Relaxed structures: amorphous Ga28Ge22Sb5Se45

A learned potential made each cell by melting and quenching, and DFT then relaxed it at 0 K.

A cell of the glass, with its volume free (Ga27Ge22Sb5Se44), relaxed in r2SCAN+rVV10:
98
Lattice="13.6902 0 0 0 13.6902 0 0 0 13.6902" pbc="T T T"
Se 13.015 9.754 0.011
Se 5.152 0.893 0.208
Ga 12.334 4.803 0.233
Ge 7.232 7.901 0.241
Ge 7.551 1.751 0.41
Se 1.698 12.489 0.49
Ga 1.745 9.969 0.605
Se 10.061 5.394 0.82
Se 0.162 6.641 0.813
Se 3.348 4.826 0.942
Se 6.439 10.079 1.256
Se 13.455 3.065 1.611
Ga 8.697 10.899 1.828
Ge 9.664 2.097 2.009
Se 6.913 6.441 2.052
Ga 1.265 4.916 2.284
Ga 12.239 10.122 2.363
Se 10.052 8.952 2.508
Sb 12.286 12.749 2.661
Ga 2.174 9.632 2.947
Ga 5.896 8.35 3.025
Sb 9.527 13.231 2.957
Se 3.583 7.612 3.106
Ga 11.722 3.345 3.376
Se 2.638 1.742 3.661
Ge 11.407 5.795 3.713
Sb 3.422 11.83 3.717
Se 5.997 3.829 3.883
Se 0.01 8.826 3.873
Se 6.104 13.528 4.129
Ge 8.3 2.995 4.214
Se 9.071 5.34 4.615
Ga 4.829 1.802 4.65
Ge 1.44 5.398 4.706
Se 6.523 9.164 5.131
Ge 12.866 13.206 5.157
Ge 12.174 1.826 5.268
Ga 8.207 13.35 5.277
Ge 3.382 6.742 5.424
Ga 1.424 12.341 5.359
Ge 2.012 3.164 5.485
Ge 4.49 10.391 5.675
Ga 5.234 5.049 5.956
Sb 13.001 6.361 5.965
Ge 0.656 10.076 5.952
Se 9.298 11.239 5.986
Se 8.13 1.763 6.502
Ge 2.738 8.874 6.622
Se 4.096 2.962 6.778
Ga 11.564 11.963 6.779
Ge 0.179 2.498 6.911
Ga 10.525 1.833 7.021
Ga 9.214 5.504 6.989
Se 10.135 7.714 7.279
Se 5.488 11.651 7.505
Se 2.338 13.201 7.516
Se 12.714 10.066 7.672
Se 7.002 4.888 7.779
Ga 8.565 9.715 7.838
Ge 13.005 4.578 7.903
Se 10.635 3.968 8.312
Ge 6.207 9.035 8.257
Se 10.725 13.547 8.531
Ge 0.96 1.13 8.73
Ga 3.454 11.446 8.804
Se 2.679 9.195 8.994
Ge 7.19 6.874 9.388
Ga 10.572 7.834 9.726
Ge 2.611 2.828 9.829
Se 10.031 10.289 9.783
Se 5.109 2.01 9.863
Ge 12.529 0.707 10.012
Ga 13.371 5.572 10.144
Se 12.747 7.81 10.562
Se 5.268 6.016 10.665
Se 7.705 13.292 10.744
Se 2.002 5.513 10.798
Se 6.144 9.764 10.754
Se 9.093 6.328 10.856
Se 13.556 12.292 10.877
Ge 10.651 2.385 11.128
Ga 8.199 10.906 11.206
Se 3.832 12.131 11.159
Ga 5.432 0.263 11.478
Ga 5.587 3.735 11.642
Se 12.573 3.877 11.732
Ga 1.859 13.293 11.901
Se 1.858 2.018 12.131
Ga 5.455 7.893 12.242
Se 7.825 3.46 12.43
Se 3.079 8.536 12.645
Ga 2.095 6.301 13.03
Ga 8.801 13.664 12.951
Ga 3.893 2.954 13.16
Se 9.54 11.313 13.224
Se 10.897 1.157 13.286
Ge 12.883 12.288 13.441
Sb 9.953 7.82 13.595

A cell of the glass, with its volume free (Ga29Ge22Sb5Se46), relaxed in r2SCAN+rVV10:
102
Lattice="13.8063 0 0 0 13.8063 0 0 0 13.8063" pbc="T T T"
Ga 6.57 12.321 0.23
Se 11.11 9.57 0.349
Ga 3.434 10.209 0.306
Se 12.297 13.276 0.309
Sb 2.383 4.012 0.593
Se 4.469 7.903 0.687
Ge 7.067 3.898 0.786
Ge 2.108 6.859 0.86
Se 8.562 13.392 1.093
Se 1.105 9.913 1.19
Ge 4.783 3.877 1.693
Se 12.854 6.391 1.847
Se 4.759 11.724 1.812
Ge 10.79 5.212 2.039
Ge 8.133 7.61 2.04
Ga 3.232 13.665 1.971
Sb 10.799 2.527 2.23
Ge 8.119 2.569 2.646
Se 8.644 9.929 2.598
Ge 5.813 7.483 2.746
Se 4.574 1.668 2.912
Se 1.071 2.861 3.352
Se 2.324 6.719 3.442
Ga 1.544 10.444 3.583
Se 1.588 12.935 3.63
Ge 5.37 5.267 3.697
Ge 9.332 6.231 3.776
Ge 8.943 12.515 3.817
Ga 13.796 7.09 3.909
Ge 7.678 4.431 4.177
Se 5.539 9.132 4.341
Se 7.581 0.655 4.435
Ga 3.189 8.855 4.433
Ga 3.067 2.609 4.727
Se 13.307 9.349 4.668
Se 11.411 12.799 4.665
Se 11.059 2.996 4.834
Ga 9.011 9.586 4.884
Ga 13.467 3.44 5.146
Ge 3.926 4.752 5.573
Se 13.287 5.766 5.917
Ge 10.841 6.301 5.853
Ga 2.663 12.87 5.896
Ga 11.637 0.946 6.046
Se 7.973 11.48 6.029
Se 4.614 11.561 6.196
Se 3.353 1.22 6.632
Se 7.732 3.6 6.553
Ga 8.041 1.161 6.716
Ge 10.19 8.553 6.697
Ga 10.204 12.026 6.727
Se 0.039 1.597 6.784
Se 0.62 11.898 6.781
Se 2.941 8.542 6.88
Ga 0.646 9.444 6.915
Ga 9.206 5.39 7.435
Sb 2.37 5.989 7.413
Sb 7.742 7.655 7.462
Se 10.095 0.431 7.847
Sb 5.182 5.134 7.837
Se 11.234 10.324 7.947
Se 6.386 0.557 8.523
Se 13.44 7.97 8.526
Ga 4.873 12.089 8.478
Ga 5.028 2.781 9.1
Ga 0.644 2.159 9.22
Se 13.311 4.21 9.338
Se 6.89 10.787 9.358
Ge 0.65 12.017 9.52
Se 9.875 5.119 9.801
Ge 8.864 2.82 9.989
Ga 8.386 7.144 9.957
Ge 3.122 12.215 10.229
Ge 2.918 2.329 10.297
Se 13.305 0.337 10.431
Ga 7.292 12.921 10.482
Ga 0.587 8.496 10.625
Se 2.924 8.211 10.801
Se 10.246 8.554 10.799
Se 6.661 3.635 10.881
Se 9.747 12.388 11.04
Ga 6.022 9.562 11.348
Se 13.335 10.576 11.352
Ga 0.219 4.55 11.538
Se 6.544 7.13 11.481
Ge 3.619 0.369 11.618
Se 2.746 4.431 11.673
Ge 3.724 10.297 11.672
Ge 5.967 0.081 12.319
Se 13.605 6.886 12.307
Ga 9.562 10.295 12.332
Se 9.623 2.216 12.488
Ga 11.324 7.537 12.739
Ga 13.781 0.937 12.754
Ge 7.153 2.203 12.818
Ga 10.056 13.675 13.052
Se 13.118 3.147 13.278
Se 7.369 10.094 13.342
Se 10.167 5.543 13.448
Se 2.128 13.692 13.539
Ga 7.704 6.272 13.708
Ga 13.115 10.947 13.671

A cell of the glass, with its volume free (Ga27Ge22Sb5Se44), relaxed in r2SCAN+rVV10:
98
Lattice="13.7087 0 0 0 13.7087 0 0 0 13.7087" pbc="T T T"
Ge 9.493 4.845 0.158
Se 3.843 12.741 0.205
Se 6.337 2.006 0.254
Se 11.376 10.586 0.296
Ga 13.59 2.123 0.388
Ge 8.428 0.875 0.669
Sb 7.089 11.161 1.054
Se 11.595 1.165 1.22
Ge 9.805 2.764 1.467
Ge 1.05 8.384 1.772
Ge 8.722 6.651 1.877
Se 0.141 12.448 1.855
Ge 4.567 7.893 2.058
Ga 3.267 3.942 2.205
Se 10.927 7.442 2.155
Ge 7.124 8.65 2.228
Ga 12.871 10.091 2.177
Se 1.071 2.651 2.41
Ge 4.757 11.933 2.355
Se 3.375 9.938 2.573
Sb 8.78 12.755 2.642
Ga 1.368 0.311 3.229
Ge 3.291 6.108 3.473
Sb 5.012 2.347 3.584
Se 0.858 6.607 3.629
Ga 9.642 3.55 3.794
Ge 3.663 0.012 3.92
Se 7.918 5.305 4.018
Ga 10.364 8.659 4.123
Se 11.545 10.807 4.189
Se 8.123 9.438 4.305
Ge 7.188 0.663 4.428
Se 11.688 4.603 4.856
Se 13.342 0.106 5.018
Se 1.296 9.989 5.279
Se 9.129 1.904 5.519
Sb 5.26 8.541 5.516
Ge 10.649 6.745 5.65
Ge 4.191 6.07 5.817
Ga 0.789 7.678 5.806
Se 1.729 3.486 5.898
Ga 4.302 3.495 5.863
Ga 13.167 11.46 5.921
Ge 3.783 12.782 6.202
Ge 8.409 5.899 6.431
Ga 3.428 10.301 6.507
Ga 5.968 0.064 6.591
Ga 0.736 1.434 6.695
Ge 11.242 3.91 7.211
Se 12.435 7.493 7.153
Ga 7.232 8.024 7.194
Ge 8.746 3.534 7.436
Se 2.437 6.813 7.385
Se 9.369 9.248 7.597
Se 5.45 2.294 7.696
Se 6.602 11.643 7.932
Se 2.2 0.038 7.951
Se 12.477 1.964 8.026
Ga 1.352 4.677 8.027
Se 12.754 11.218 8.222
Ge 12.74 5.403 8.432
Sb 10.738 12.891 8.556
Se 2.796 10.497 8.926
Ga 8.706 11.241 9.033
Ga 3.482 1.846 9.059
Ge 9.332 1.69 9.187
Se 5.846 7.905 9.219
Ga 5.134 10.315 9.284
Ga 9.84 8.504 9.845
Se 2.322 3.682 9.917
Se 9.271 6.16 9.942
Se 12.208 8.512 10.392
Se 7.713 0.339 10.509
Se 6.427 4.12 10.526
Ge 11.679 6.076 10.633
Ge 12.685 1.915 10.823
Se 4.299 0.682 11.008
Se 11.388 12.961 11.13
Se 10.261 2.834 11.193
Ga 2.934 9.397 11.239
Ga 6.656 8.703 11.339
Se 8.691 10.069 11.27
Se 2.977 7.098 11.403
Ga 6.275 2.016 11.57
Se 5.096 10.522 11.747
Ga 7.922 5.188 11.991
Se 0.962 10.589 12.026
Ga 9.567 0.541 12.179
Se 0.993 0.622 12.485
Se 13.508 3.873 12.483
Ga 12.708 9.159 12.728
Se 6.729 7.091 13.047
Ga 11.776 5.482 13.092
Ge 3.343 1.498 13.243
Ga 4.112 6.828 13.505
Se 3.727 4.448 13.638
Se 13.595 7.097 13.581
Ga 1.512 12.266 13.67

A cell of the glass, with its volume free (Ga29Ge22Sb5Se46), relaxed in r2SCAN+rVV10:
102
Lattice="13.7554 0 0 0 13.7554 0 0 0 13.7554" pbc="T T T"
Ga 13.386 12.428 0.041
Se 12.684 6.264 0.083
Se 3.651 7.061 0.133
Ge 7.792 12.535 0.242
Ga 10.145 2.496 0.291
Se 0.377 0.876 0.659
Ge 8.177 1.214 0.704
Se 3.567 1.383 0.718
Se 9.615 8.421 0.751
Ga 6.526 6.796 0.967
Ge 12.69 10.42 1.304
Se 9.638 4.715 1.389
Ge 4.627 3.407 1.479
Se 0.828 9.017 1.514
Ge 12.081 1.579 1.606
Ge 3.557 11.534 2.113
Ga 11.842 5.357 2.274
Sb 7.032 2.895 2.482
Ge 3.969 0.123 2.741
Ga 9.199 0.381 2.848
Ga 10.907 9.299 2.763
Ge 7.844 12.067 2.804
Se 11.588 13.27 2.893
Se 12.977 3.322 3.131
Sb 1.462 6.048 3.334
Ge 2.179 9.859 3.328
Ge 5.633 11.041 3.321
Ge 3.292 4.211 3.517
Sb 6.63 8.605 3.475
Ge 3.572 7.771 3.63
Se 5.493 5.329 3.736
Se 11.863 7.241 3.868
Ge 8.935 10.127 3.953
Se 1.987 0.582 4.103
Sb 6.216 0.75 4.096
Se 8.688 5.087 4.866
Se 9.572 1.568 5.152
Ga 11.791 2.701 5.212
Ga 3.041 2.498 5.326
Se 1 10.786 5.406
Ge 10.973 13.293 5.378
Se 4.882 11.627 5.602
Ga 2.702 12.547 5.619
Ge 6.701 6.075 5.758
Ga 10.494 6.295 5.763
Se 13.038 0.757 6.069
Ga 5.287 2.282 6.098
Ge 0.82 5.649 6.116
Se 3.728 7.666 6.121
Ge 6.191 8.568 6.238
Sb 9.931 10.882 6.387
Se 12.18 4.661 6.515
Ga 2.045 9.184 6.997
Se 1.729 3.38 7.172
Se 5.56 4.496 7.226
Se 7.799 12.011 7.153
Se 0.06 8.03 7.634
Se 10.088 7.601 7.725
Ga 0.855 1.3 7.945
Se 6.485 1.252 7.948
Se 2.533 13.244 7.96
Se 9.305 3.778 8.481
Se 10.561 0.101 8.75
Se 3.087 10.089 9.011
Ga 4.646 0.171 9.149
Ge 6.739 3.48 9.268
Se 6.391 7.868 9.266
Ga 10.337 5.873 9.36
Se 12.857 10.976 9.481
Ga 8.169 12.702 9.497
Ga 0.77 6.979 9.67
Se 12.804 5.233 9.833
Se 3.074 6.051 9.856
Ga 9.86 2.026 10.051
Se 13.739 1.374 10.155
Ga 4.237 8.225 10.214
Se 5.725 12.04 10.282
Ga 12.28 13.189 10.281
Se 3.832 1.956 10.476
Ga 1.199 10.402 10.538
Se 9.196 10.632 10.477
Ge 11.868 8.889 10.81
Ga 7.707 8.727 11.036
Se 8.01 0.921 11.068
Se 9.054 6.512 11.379
Se 0.574 8.345 11.641
Se 11.034 3.195 11.933
Ga 1.805 1.218 12.036
Ga 13.079 4.544 12.123
Ga 3.259 5.319 12.229
Se 1.663 12.06 12.232
Ga 5.276 1.47 12.422
Se 11.411 13.303 12.524
Ge 4.274 8.985 12.554
Ge 5.629 12.749 12.674
Ga 9.69 11.53 12.768
Se 1.471 3.826 12.868
Se 5.355 4.037 12.863
Se 6.627 9.181 13.139
Ge 11.261 9.749 13.188
Ga 3.729 11.258 13.431
Ga 10.279 6.367 13.469

A cell of the glass, with its volume free (Ga27Ge22Sb5Se44), relaxed in r2SCAN+rVV10:
98
Lattice="13.5916 0 0 0 13.5916 0 0 0 13.5916" pbc="T T T"
Ge 13.436 3.053 0
Se 2.587 13.322 0.397
Se 2.838 5.918 0.74
Ge 10.819 4.176 0.862
Ge 10.543 9.629 0.914
Ge 2.025 8.613 1.302
Se 6.284 13.115 1.386
Se 10.179 12.105 1.545
Ge 1.409 4.13 1.586
Se 12.156 6.171 1.697
Ga 5.176 10.94 1.751
Ga 8.609 5.086 1.912
Se 13.135 1.137 2.198
Se 6.537 3.742 2.239
Se 7.155 9.705 2.397
Se 0.405 10.798 2.431
Sb 3.25 2.452 2.574
Ga 8.062 11.9 2.607
Ge 10.851 7.943 2.818
Se 4.875 7.281 3.028
Ga 11.294 0.093 3.231
Se 9.514 1.819 3.41
Ga 13.588 4.941 3.384
Ge 8.801 6.85 3.574
Ge 1.418 0.922 3.723
Ga 1.922 12.14 3.779
Se 4.108 10.994 3.911
Ga 5.525 5.231 4.033
Ga 6.782 8.097 4.246
Se 3.236 4.269 4.482
Ga 13.099 10.484 4.67
Se 0.735 6.91 4.817
Ge 12.244 8.223 4.894
Se 8.021 11.979 5.054
Ga 8.123 0.845 5.169
Se 5.662 1.175 5.158
Ge 12.803 3.463 5.237
Se 11.532 12.384 5.223
Ga 5.619 12.317 5.322
Ga 10.353 3.348 5.424
Ge 9.358 5.626 5.567
Ge 0.861 1.77 5.955
Se 1.349 11.296 6.1
Sb 6.882 5.131 6.401
Ge 3.092 2.897 6.634
Ge 13.563 5.354 6.646
Ga 13.466 13.194 6.624
Ge 10.838 7.293 6.71
Ge 6.379 7.786 6.665
Se 9.344 1.639 7.029
Se 4.019 8.084 6.997
Se 10.138 9.581 7.113
Se 4.656 11.915 7.485
Ge 4.909 1.013 7.646
Se 1.82 4.618 7.986
Se 0.412 8.685 8.381
Ga 3.602 6.315 8.475
Ga 7.311 1.316 8.557
Ga 11.97 10.084 8.611
Sb 12.375 6.476 8.744
Se 12.271 12.505 8.731
Se 11.558 3.561 8.755
Ge 7.644 8.662 8.8
Se 8.187 12.562 8.923
Se 4.958 4.47 8.992
Se 8.599 6.527 9.488
Ga 6.028 11.573 9.477
Se 1.423 1.141 10.181
Ga 6.857 5.108 10.248
Se 5.819 9.399 10.347
Se 2.246 11.091 10.318
Ga 13.141 2.662 10.404
Ge 7.783 2.857 10.444
Ga 0.288 12.587 10.575
Ge 10.134 3.39 10.72
Ga 1.42 8.801 10.657
Se 11.338 9.098 10.73
Ge 8.972 9.796 10.715
Se 3.207 7.151 10.751
Se 5.095 13.155 11.139
Sb 9.327 12.425 11.303
Se 0.19 4.701 11.629
Se 11.368 1.666 11.761
Se 3.855 3.095 12.068
Ga 2.523 5.164 12.071
Se 10.324 5.403 12.259
Ga 3.393 11.838 12.367
Se 6.156 5.942 12.46
Ga 7.092 13.276 12.583
Se 12.843 12.408 12.673
Ga 1.778 1.652 12.751
Se 7.584 2.174 12.784
Se 0.426 8.396 12.832
Ga 12.288 10.124 12.821
Sb 8.2 9.152 13.131
Ge 8.344 6.457 13.43
Ga 5.75 3.753 13.494
Se 4.041 9.789 13.566

A cell of the glass, with its volume free (Ga29Ge22Sb5Se46), relaxed in r2SCAN+rVV10:
102
Lattice="13.8171 0 0 0 13.8171 0 0 0 13.8171" pbc="T T T"
Se 6.553 4.469 0.238
Se 0.845 7.063 0.195
Se 4.777 12.444 0.182
Ga 10.689 11.531 0.359
Ge 0.637 12.496 0.546
Ga 8.164 0.645 0.574
Se 12.107 13.533 0.568
Ge 6.493 8.571 0.732
Se 8.401 11.913 1.048
Se 11.29 5.716 1.348
Ga 9.962 7.743 1.352
Se 11.646 9.574 1.538
Sb 3.68 2.027 1.919
Ga 13.577 6.194 2.207
Ga 6.015 4.984 2.547
Se 10.976 2.48 2.615
Se 3.534 4.65 2.585
Ge 2.353 13.053 2.604
Ga 12.176 0.376 2.943
Ge 8.753 1.457 2.862
Ge 6.389 7.438 2.977
Se 0.163 4.154 3.439
Se 8.83 7.743 3.538
Ge 7.107 3.077 3.638
Se 0.609 0.833 3.771
Se 1.006 11.252 3.809
Se 0.145 7.938 3.85
Ge 5.26 1.457 3.98
Se 11.197 12.505 4.239
Ge 4.503 12.883 4.287
Ga 11.685 4.064 4.455
Ga 2.366 9.336 4.531
Se 7.993 11.429 4.645
Ga 2.347 4.153 4.748
Ge 4.912 8.878 4.65
Ga 9.16 13.667 4.695
Ge 9.815 5.813 4.789
Ge 8.032 4.288 5.495
Ge 5.727 11.122 5.599
Ga 0.821 12.973 5.551
Ge 3.721 2.325 5.663
Se 11.251 9.391 5.79
Ga 0.721 7.222 6.087
Se 11.644 2.456 6.316
Se 2.622 5.828 6.538
Ga 9.103 10.448 6.523
Sb 3.136 13.663 6.531
Ga 4.837 7.325 6.64
Ge 10.616 7.195 6.7
Ge 6.283 5.281 6.866
Se 8.492 0.625 6.995
Ga 9.324 2.938 6.986
Se 1.409 9.359 6.98
Se 12.702 6.066 7.088
Se 7.619 8.704 7.145
Se 12.881 12.566 7.268
Ga 12.949 10.133 7.433
Se 5.011 3.241 7.49
Se 1.137 2.5 7.743
Se 5.891 11.928 8.227
Ga 12.715 2.953 8.495
Se 9.783 11.425 8.671
Ge 9.929 0.111 8.945
Ge 7.788 5.533 8.894
Sb 9.257 7.729 8.92
Ga 2.373 4.052 9.022
Se 4.51 7.8 9.051
Ga 2.522 13.276 9.12
Se 9.383 3.781 9.212
Ga 12.78 5.126 9.508
Ge 0.054 13.154 9.536
Ga 5.038 10.112 9.595
Se 12.868 9.148 9.67
Ga 7.658 11.941 9.849
Se 1.167 6.032 10.104
Se 4.22 0.66 10.384
Sb 12.131 1.165 10.376
Se 2.934 11.073 10.389
Se 8.102 0.399 10.581
Se 6.149 3.425 10.561
Ga 3.8 3.111 10.712
Ge 6.134 5.778 10.697
Ga 13.178 11.247 10.928
Se 11.267 6.135 11.078
Ge 10.82 8.819 11.315
Se 6.933 10.121 11.252
Se 10.836 11.458 11.793
Ga 3.448 12.853 12.051
Ga 0.975 5.165 12.365
Ge 9.821 0.935 12.529
Se 1.411 0.149 12.609
Se 9.322 3.304 12.839
Se 13.388 3.317 12.844
Se 3.109 4.128 12.882
Ga 11.342 4.492 12.87
Ga 4.89 5.793 12.883
Se 0.61 10.399 12.859
Se 8.484 7.712 13.337
Ge 12.751 8.645 13.263
Se 4.361 7.96 13.615
Ga 6.557 10.853 13.619
Sb 5.764 1.837 13.707
